Relaxed point defects in Y3Si6N11 (P4bm)

Each is one defect in a periodic cell, named by the atoms that it adds and removes. Nearby atoms may have rearranged, and its site needn't be the most stable one. Unless it was free, the lattice is the bulk crystal's, which may come from another functional.

B in place of one Si atom (BN44Si23Y12, charge +1), loosely relaxed in r2SCAN:
80
Lattice="0 0 9.7004 9.8997 0 0 0 9.8997 0" pbc="T T T"
Y 8.08 3.131 0.043
Y 1.794 6.744 0.014
Y 3.202 1.843 0.063
Y 6.787 8.153 0.063
B 3.874 8.832 0.148
Si 6.083 1.134 0.29
Si 1.174 3.772 0.321
Si 8.718 6.127 0.32
N 4.901 9.853 0.384
N 9.874 4.928 0.474
N 7.645 0.74 0.96
N 0.77 2.211 0.954
N 5.688 2.696 0.96
N 2.734 4.181 0.981
N 7.157 5.724 0.954
N 9.127 7.687 0.98
N 3.711 7.562 1.109
N 2.622 8.66 1.106
Si 7.828 0.773 2.683
Si 0.788 2.055 2.662
Si 5.723 2.88 2.683
Si 2.876 4.175 2.701
Si 7.005 5.739 2.663
Si 9.123 7.827 2.7
Si 4.094 7.076 2.786
Si 2.128 9.044 2.783
N 1.832 0.76 3.149
N 5.709 6.781 3.154
N 9.12 1.773 3.262
N 4.16 3.178 3.283
N 6.725 4.17 3.261
N 3.141 5.752 3.305
N 0.803 8.091 3.3
N 8.126 9.11 3.284
N 6.45 1.5 3.476
N 1.509 3.417 3.493
N 8.367 6.46 3.493
N 3.446 8.396 3.657
Y 9.896 9.898 4.849
Y 3.152 1.806 4.861
Y 8.097 3.148 4.854
Y 4.948 4.947 4.85
Y 6.754 8.102 4.863
Y 1.808 6.759 4.993
Si 6.138 1.189 5.175
Si 1.176 3.759 5.184
Si 8.708 6.126 5.184
N 9.861 4.911 5.329
Si 3.788 8.74 5.315
N 4.968 0.02 5.38
N 7.705 0.799 5.805
N 0.85 2.178 5.841
N 5.747 2.756 5.805
N 2.727 4.211 5.824
N 7.127 5.801 5.841
N 9.162 7.677 5.824
N 4.2 7.174 5.909
N 2.221 9.152 5.908
Si 7.841 0.803 7.52
Si 5.751 2.892 7.521
Si 2.889 4.178 7.541
Si 9.126 7.84 7.541
Si 0.818 2.053 7.57
Si 7.003 5.769 7.569
Si 4.183 7.04 7.628
Si 2.088 9.135 7.628
N 9.124 1.788 8.128
N 4.173 3.161 8.118
N 6.737 4.176 8.128
N 8.108 9.123 8.118
N 3.185 5.735 8.167
N 0.783 8.139 8.168
N 1.794 0.785 8.26
N 6.466 1.517 8.317
N 1.515 3.458 8.333
N 8.407 6.466 8.332
N 5.734 6.744 8.258
N 3.478 8.43 8.414
Y 9.815 0.021 9.658
Y 4.969 4.869 9.659

B in place of one Si atom (BN44Si23Y12, atomic moments summing to 0.7 μB), loosely relaxed in r2SCAN:
80
Lattice="0 0 9.7004 9.8997 0 0 0 9.8997 0" pbc="T T T"
Y 3.06 1.704 0.072
Y 8.087 3.13 0.112
Y 6.664 8.007 0.07
Y 1.886 6.836 0.157
Si 6.091 1.132 0.318
Si 1.178 3.774 0.328
Si 8.732 6.123 0.328
B 3.753 8.696 0.305
N 4.87 9.812 0.328
N 9.892 4.936 0.527
N 4.21 7.317 0.946
N 2.372 9.162 0.946
N 7.631 0.728 0.996
N 0.759 2.209 0.977
N 5.69 2.674 0.996
N 2.74 4.14 0.979
N 7.167 5.705 0.976
N 9.104 7.684 0.98
Si 7.83 0.772 2.712
Si 0.788 2.069 2.696
Si 5.729 2.874 2.712
Si 2.892 4.167 2.691
Si 7.027 5.733 2.695
Si 4.19 7.068 2.656
Si 9.125 7.837 2.692
Si 2.124 9.135 2.657
N 3.177 5.764 3.229
N 0.821 8.122 3.231
N 1.809 0.798 3.276
N 9.106 1.795 3.276
N 4.165 3.172 3.31
N 6.749 4.152 3.278
N 5.754 6.754 3.273
N 8.128 9.108 3.311
N 6.442 1.485 3.499
N 1.511 3.451 3.496
N 8.407 6.456 3.496
N 3.468 8.412 3.513
Y 4.948 4.969 4.833
Y 0.024 9.894 4.834
Y 3.145 1.82 4.916
Y 8.102 3.142 4.913
Y 1.825 6.769 4.86
Y 6.775 8.09 4.915
Si 6.129 1.172 5.194
Si 1.18 3.774 5.186
Si 8.731 6.123 5.186
Si 3.776 8.719 5.208
N 9.895 4.939 5.331
N 4.955 9.895 5.369
N 7.689 0.774 5.832
N 0.767 2.216 5.832
N 5.728 2.732 5.832
N 2.732 4.188 5.838
N 7.171 5.715 5.831
N 9.146 7.675 5.837
N 4.164 7.163 5.863
N 2.221 9.113 5.862
Si 7.828 0.752 7.551
Si 0.756 2.07 7.554
Si 5.708 2.872 7.551
Si 2.867 4.171 7.565
Si 7.027 5.7 7.553
Si 4.165 7.016 7.59
Si 9.127 7.813 7.564
Si 2.073 9.112 7.59
N 1.755 0.789 8.139
N 4.137 3.143 8.143
N 5.741 6.692 8.141
N 8.094 9.078 8.141
N 9.08 1.78 8.158
N 6.739 4.123 8.156
N 3.152 5.745 8.184
N 0.801 8.099 8.181
N 6.412 1.455 8.33
N 1.469 3.458 8.331
N 8.414 6.415 8.332
N 3.471 8.416 8.431
Y 4.929 4.916 9.699
Y 9.875 9.873 9.697

B in place of one Si atom (BN44Si23Y12, charge -1), loosely relaxed in r2SCAN:
80
Lattice="0 0 9.7004 9.8997 0 0 0 9.8997 0" pbc="T T T"
Y 4.941 4.941 0.004
Y 0.025 0.037 0.051
Y 3.108 1.797 0.126
Y 8.101 3.136 0.096
Y 1.81 6.732 0.063
Y 6.78 8.103 0.051
Si 6.131 1.171 0.341
Si 8.72 6.127 0.348
Si 3.771 8.708 0.345
Si 1.162 3.73 0.425
N 9.884 4.935 0.513
N 4.971 9.871 0.508
N 7.697 0.787 0.976
N 5.746 2.73 0.994
N 2.734 4.188 1.005
N 7.149 5.767 0.99
N 4.126 7.141 0.999
N 9.123 7.687 0.988
N 2.221 9.134 0.98
N 0.827 2.187 1.122
Si 7.928 0.842 2.688
B 0.813 2.033 2.718
Si 5.759 2.897 2.708
Si 2.856 4.115 2.725
Si 6.989 5.769 2.707
Si 4.122 6.999 2.72
Si 9.114 7.852 2.705
Si 2.039 9.153 2.698
N 9.233 1.831 3.228
N 1.715 0.827 3.25
N 4.179 3.14 3.289
N 6.734 4.195 3.289
N 3.138 5.704 3.327
N 5.708 6.761 3.303
N 0.794 8.096 3.284
N 8.131 9.148 3.283
N 6.541 1.551 3.507
N 1.501 3.317 3.479
N 8.365 6.491 3.503
N 3.414 8.398 3.501
Y 0.027 0.058 4.802
Y 3.075 1.774 4.828
Y 8.161 3.114 4.824
Y 4.945 4.93 4.86
Y 1.791 6.775 4.922
Y 6.789 8.116 4.897
Si 1.175 3.744 5.139
Si 6.15 1.197 5.185
Si 8.718 6.13 5.184
Si 3.786 8.724 5.182
N 0.015 4.96 5.277
N 5.002 9.877 5.284
N 7.708 0.796 5.839
N 5.747 2.741 5.846
N 2.719 4.128 5.847
N 7.164 5.752 5.848
N 4.151 7.164 5.842
N 9.143 7.68 5.836
N 2.244 9.168 5.842
N 0.74 2.221 5.857
Si 7.851 0.794 7.56
Si 0.781 2.066 7.575
Si 5.74 2.884 7.564
Si 2.874 4.133 7.571
Si 7.014 5.739 7.564
Si 4.157 7.005 7.557
Si 9.126 7.842 7.554
Si 2.07 9.122 7.562
N 3.154 5.722 8.141
N 0.803 8.099 8.142
N 8.117 9.115 8.141
N 1.786 0.787 8.168
N 9.115 1.792 8.185
N 4.166 3.15 8.169
N 6.742 4.166 8.163
N 5.731 6.741 8.153
N 6.456 1.495 8.35
N 1.499 3.425 8.403
N 8.4 6.46 8.355
N 3.451 8.391 8.352

Cd in place of one Y atom (CdN44Si24Y11, atomic moments summing to 0.7 μB), relaxed in r2SCAN:
80
Lattice="0 0 9.7004 9.8997 0 0 0 9.8997 0" pbc="T T T"
Y 4.952 4.949 0.016
Cd 0 0 0.138
Y 3.115 1.786 0.071
Y 8.12 3.103 0.068
Y 1.784 6.792 0.068
Y 6.789 8.11 0.07
Si 6.12 1.18 0.334
Si 1.187 3.779 0.333
Si 8.715 6.116 0.332
Si 3.779 8.713 0.333
N 0.008 4.954 0.474
N 4.948 9.898 0.476
N 7.662 0.769 0.991
N 0.779 2.234 0.989
N 5.737 2.738 0.986
N 2.746 4.159 0.985
N 7.16 5.726 0.984
N 4.168 7.157 0.985
N 9.115 7.663 0.99
N 2.236 9.122 0.99
Si 7.837 0.781 2.697
Si 0.785 2.06 2.696
Si 5.742 2.884 2.704
Si 2.89 4.154 2.703
Si 7.013 5.738 2.702
Si 4.16 7.01 2.703
Si 9.114 7.834 2.697
Si 2.063 9.111 2.697
N 1.789 0.784 3.295
N 9.109 1.791 3.289
N 4.167 3.15 3.297
N 6.743 4.164 3.299
N 3.158 5.73 3.297
N 5.736 6.744 3.294
N 0.79 8.1 3.289
N 8.111 9.108 3.297
N 6.455 1.5 3.494
N 1.506 3.44 3.493
N 8.397 6.452 3.493
N 3.444 8.392 3.495
Y 3.139 1.806 4.916
Y 8.096 3.133 4.915
Y 4.951 4.947 4.852
Y 1.807 6.76 4.914
Y 6.764 8.091 4.918
Y 0 9.898 4.851
Si 6.125 1.178 5.179
Si 1.181 3.771 5.178
Si 8.721 6.121 5.178
Si 3.776 8.715 5.179
N 0.002 4.947 5.336
N 4.951 9.896 5.339
N 7.684 0.781 5.821
N 0.772 2.215 5.82
N 5.735 2.732 5.839
N 2.737 4.153 5.838
N 7.164 5.738 5.837
N 4.167 7.161 5.839
N 9.127 7.678 5.819
N 2.217 9.115 5.821
Si 7.834 0.784 7.541
Si 0.792 2.058 7.541
Si 9.107 7.834 7.54
Si 2.066 9.108 7.541
Si 5.746 2.886 7.558
Si 2.888 4.156 7.557
Si 7.013 5.736 7.556
Si 4.156 7.005 7.558
N 1.84 0.803 8.072
N 9.105 1.806 8.087
N 6.765 4.155 8.144
N 3.136 5.737 8.144
N 0.797 8.083 8.083
N 8.057 9.087 8.07
N 4.171 3.161 8.15
N 5.729 6.729 8.151
N 6.462 1.502 8.347
N 1.506 3.435 8.345
N 8.395 6.457 8.344
N 3.439 8.39 8.346

Cd in place of one Y atom (CdN44Si24Y11, charge -1), loosely relaxed in r2SCAN:
80
Lattice="0 0 9.7004 9.8997 0 0 0 9.8997 0" pbc="T T T"
Y 3.126 1.745 0.108
Y 8.089 3.14 0.097
Y 6.697 8.078 0.105
Si 6.12 1.166 0.35
Si 3.736 8.684 0.3
Si 1.2 3.782 0.354
Si 8.736 6.148 0.353
N 0.024 4.971 0.544
N 4.943 9.886 0.48
N 7.686 0.789 1.005
N 0.739 2.222 0.985
N 5.738 2.731 1.005
N 2.784 4.037 1.002
N 7.175 5.688 0.985
N 4.273 7.192 0.97
N 8.987 7.733 1.002
N 2.247 9.231 0.969
Si 7.837 0.793 2.719
Si 0.785 2.068 2.703
Si 5.744 2.885 2.719
Si 2.909 4.128 2.706
Si 7.018 5.733 2.703
Si 4.177 7.006 2.672
Si 9.079 7.859 2.706
Si 2.06 9.128 2.671
N 1.794 0.796 3.302
N 9.116 1.796 3.31
N 4.179 3.139 3.336
N 6.748 4.163 3.308
N 3.187 5.714 3.269
N 5.746 6.742 3.3
N 0.766 8.14 3.265
N 8.089 9.127 3.336
N 6.468 1.516 3.516
N 1.511 3.444 3.502
N 8.395 6.46 3.502
N 3.422 8.372 3.477
Y 4.953 4.942 4.85
Y 1.813 6.765 4.83
Y 9.893 0.001 4.851
Y 3.136 1.797 4.933
Y 8.091 3.142 4.938
Y 6.748 8.083 4.932
Si 6.132 1.181 5.196
Si 1.183 3.777 5.188
Si 8.728 6.131 5.188
Si 3.772 8.72 5.162
N 4.951 0 5.316
N 0.032 4.981 5.331
N 0.747 2.234 5.842
N 2.748 4.132 5.835
N 7.185 5.696 5.843
N 4.18 7.165 5.806
N 9.087 7.695 5.835
N 2.217 9.127 5.807
N 7.686 0.789 5.853
N 5.74 2.734 5.853
Si 4.181 7.029 7.533
Si 2.081 9.128 7.534
Si 7.832 0.784 7.573
Si 0.78 2.078 7.564
Si 5.735 2.88 7.573
Si 2.899 4.138 7.555
Si 7.029 5.73 7.565
Si 9.093 7.847 7.555
N 1.803 0.807 8.116
N 3.217 5.715 8.112
N 5.759 6.755 8.116
N 0.771 8.16 8.113
N 9.111 1.786 8.161
N 4.156 3.12 8.152
N 6.734 4.162 8.162
N 8.076 9.105 8.153
N 1.488 3.473 8.347
N 8.425 6.437 8.347
N 3.501 8.449 8.272
N 6.459 1.507 8.365
Cd 1.664 6.607 9.47
Y 4.918 4.947 9.699
Y 9.898 9.865 9.697

Cd in place of one Y atom (CdN44Si24Y11, charge +1), loosely relaxed in r2SCAN:
80
Lattice="0 0 9.7004 9.8997 0 0 0 9.8997 0" pbc="T T T"
Y 3.233 1.94 0.072
Y 8.139 3.19 0.073
Y 6.892 8.182 0.071
Si 3.846 8.797 0.13
Si 6.158 1.208 0.323
Si 1.207 3.802 0.347
Si 8.753 6.157 0.347
N 4.976 0.021 0.507
N 0.033 4.983 0.504
N 7.689 0.767 0.979
N 0.723 2.251 0.952
N 5.714 2.738 0.981
N 2.786 4.084 1.016
N 7.203 5.67 0.95
N 9.035 7.737 1.015
N 3.622 7.381 1.104
N 2.426 8.595 1.104
Si 7.833 0.785 2.706
Si 0.77 2.045 2.654
Si 5.734 2.884 2.708
Si 2.886 4.13 2.73
Si 6.994 5.721 2.652
Si 9.078 7.838 2.729
Si 4.038 7.003 2.783
Si 2.051 8.994 2.787
N 1.808 0.732 3.098
N 5.678 6.76 3.088
N 9.119 1.775 3.295
N 4.171 3.14 3.315
N 6.724 4.171 3.294
N 8.089 9.122 3.314
N 3.119 5.695 3.363
N 0.744 8.072 3.361
N 6.457 1.508 3.49
N 1.512 3.377 3.507
N 8.324 6.465 3.506
N 3.412 8.363 3.609
Y 3.12 1.761 4.848
Y 6.709 8.069 4.843
Y 8.091 3.144 4.888
Y 4.938 4.909 4.858
Y 9.859 9.888 4.858
Y 1.786 6.741 4.996
Si 6.137 1.188 5.185
Si 1.171 3.745 5.189
Si 8.692 6.124 5.188
N 4.962 0.012 5.331
N 9.863 4.916 5.319
Si 3.783 8.735 5.255
N 7.704 0.81 5.828
N 5.759 2.753 5.83
N 2.725 4.181 5.823
N 4.24 7.169 5.832
N 9.131 7.676 5.823
N 2.217 9.19 5.832
N 0.843 2.172 5.859
N 7.119 5.796 5.859
Si 7.862 0.826 7.538
Si 5.775 2.911 7.539
Si 2.907 4.182 7.529
Si 4.216 7.033 7.543
Si 9.133 7.857 7.528
Si 2.082 9.166 7.543
Si 0.833 2.07 7.589
Si 7.019 5.785 7.59
N 9.142 1.81 8.147
N 4.198 3.191 8.13
N 6.758 4.193 8.147
N 3.226 5.748 8.108
N 0.8 8.173 8.109
N 8.144 9.15 8.13
N 3.557 8.507 8.194
N 1.831 0.795 8.254
N 6.478 1.528 8.341
N 5.746 6.786 8.254
N 1.544 3.473 8.355
N 8.423 6.495 8.354
Cd 1.627 6.574 9.445
Y 9.872 0.013 9.67
Y 4.964 4.919 9.667
